Relaxed point defects in ThCu2Ga3 (P6/mmm)

Each is one defect in a periodic cell, named by the atoms that it adds and removes. Nearby atoms may have rearranged, and its site needn't be the most stable one. Unless it was free, the lattice is the bulk crystal's, which may come from another functional.

One interstitial H atom (Cu12Ga18HTh6), relaxed in r2SCAN with the lattice free:
37
Lattice="0 0 8.0948 8.1008 4.6763 0 -0.0005 9.3536 0" pbc="T T T"
Cu 0.002 3.099 0.004
Cu 5.418 3.127 0.003
Cu 5.419 6.227 0.003
Cu 0.003 6.253 0.003
Cu 2.687 7.804 0.003
Cu 2.686 10.903 0.003
H 0.009 0.011 2.02
Ga 1.382 2.389 2.02
Ga 0.003 4.677 2.02
Ga 5.345 4.677 2.02
Ga 1.382 6.965 2.02
Ga 4.053 7.015 2.02
Ga 6.724 7.065 2.02
Ga 2.761 9.353 2.02
Ga 6.725 11.643 2.02
Ga 4.053 11.692 2.02
Cu 0.002 3.099 4.037
Cu 5.418 3.127 4.038
Th 2.703 4.677 4.043
Cu 5.419 6.227 4.038
Cu 0.003 6.253 4.038
Cu 2.687 7.804 4.038
Th 5.403 9.354 4.043
Cu 2.686 10.903 4.037
Th 0.002 9.353 4.066
Ga 1.362 2.354 6.068
Ga 0.003 4.676 6.068
Ga 5.384 4.677 6.068
Ga 1.363 6.998 6.068
Ga 4.054 7.016 6.068
Ga 6.744 7.031 6.068
Ga 2.721 9.354 6.068
Ga 4.052 11.692 6.068
Ga 6.743 11.675 6.068
Th 2.703 4.677 8.093
Th 0.002 9.353 8.07
Th 5.403 9.354 8.093
